Relaxed surfaces of SbLaTh2Te2 (P-3m1)

Miller indices refer to the conventional cell with roughly a = 4.5 Å, c = 11.0 Å. A slab's termination, or an adsorbate's site, needn't be the most stable one. Unless it was free, the lattice is the bulk crystal's, which may come from another functional.

A (01-12) slab (3 La, 3 Sb, 6 Te and 6 Th atoms), relaxed in RPBE:
18
Lattice="4.5749 0 0 0 13.5908 0 0 0 22.1848" pbc="T T F"
Sb 2.287 11.36 7.484
Te 2.287 6.945 7.628
Te 2.287 2.216 7.815
La 0 4.609 8.03
Th 0 9.264 8.114
Th 0 13.451 8.1
Th 2.287 11.363 10.891
Sb 0 0 11.092
Te 0 4.495 11.052
La 2.287 6.795 11.092
Te 0 9.096 11.133
Th 2.287 2.228 11.293
Th 0 0.14 14.085
Th 0 4.326 14.071
La 0 8.982 14.155
Te 2.287 11.374 14.37
Te 2.287 6.646 14.557
Sb 2.287 2.231 14.701

A (01-12) slab with H added as an adsorbate (1 H, 6 La, 6 Sb, 12 Te and 12 Th atoms), relaxed in RPBE with the first 24 atoms held:
37
Lattice="9.1497 0 0 0 13.5908 0 0 0 22.1848" pbc="T T F"
Sb 2.287 11.36 6.234
Sb 6.862 11.36 6.234
Te 2.287 6.945 6.378
Te 6.862 6.945 6.378
Te 2.287 2.216 6.565
Te 6.862 2.216 6.565
La 0 4.609 6.78
La 4.575 4.609 6.78
Th 0 13.451 6.85
Th 4.575 13.451 6.85
Th 0 9.264 6.864
Th 4.575 9.264 6.864
Th 2.287 11.363 9.641
Th 6.862 11.363 9.641
Sb 0 0 9.842
Sb 4.575 0 9.842
Te 0 4.495 9.802
Te 4.575 4.495 9.802
La 2.287 6.795 9.842
La 6.862 6.795 9.842
Te 0 9.096 9.883
Te 4.575 9.096 9.883
Th 2.287 2.228 10.043
Th 6.862 2.228 10.043
Th 0 0.131 12.844
Th 4.575 0.107 12.835
Th 4.575 4.341 12.83
La 0 8.995 12.918
La 4.575 9.051 12.911
Th 0 4.401 13.039
Te 2.272 11.386 13.13
Te 6.878 11.386 13.13
Te 2.334 6.704 13.269
Te 6.816 6.704 13.269
Sb 2.303 2.22 13.409
Sb 6.847 2.22 13.409
H 0 4.686 15.12

A (01-12) slab with H added as an adsorbate (1 H, 6 La, 6 Sb, 12 Te and 12 Th atoms), relaxed in RPBE with the first 24 atoms held:
37
Lattice="9.1497 0 0 0 13.5908 0 0 0 22.1848" pbc="T T F"
Sb 2.287 11.36 6.234
Sb 6.862 11.36 6.234
Te 2.287 6.945 6.378
Te 6.862 6.945 6.378
Te 2.287 2.216 6.565
Te 6.862 2.216 6.565
La 0 4.609 6.78
La 4.575 4.609 6.78
Th 0 13.451 6.85
Th 4.575 13.451 6.85
Th 0 9.264 6.864
Th 4.575 9.264 6.864
Th 2.287 11.363 9.641
Th 6.862 11.363 9.641
Sb 0 0 9.842
Sb 4.575 0 9.842
Te 0 4.495 9.802
Te 4.575 4.495 9.802
La 2.287 6.795 9.842
La 6.862 6.795 9.842
Te 0 9.096 9.883
Te 4.575 9.096 9.883
Th 2.287 2.228 10.043
Th 6.862 2.228 10.043
Th 0.077 0.161 12.833
Th 4.498 0.161 12.833
Th 0.079 4.258 12.81
Th 4.496 4.258 12.81
Te 6.862 11.596 12.949
La 4.903 8.986 13.016
La 8.822 8.986 13.016
Te 2.287 11.288 13.092
Te 6.862 6.384 13.171
Te 2.287 6.72 13.27
Sb 6.862 2.21 13.398
Sb 2.287 2.211 13.574
H 6.862 9.037 14.205
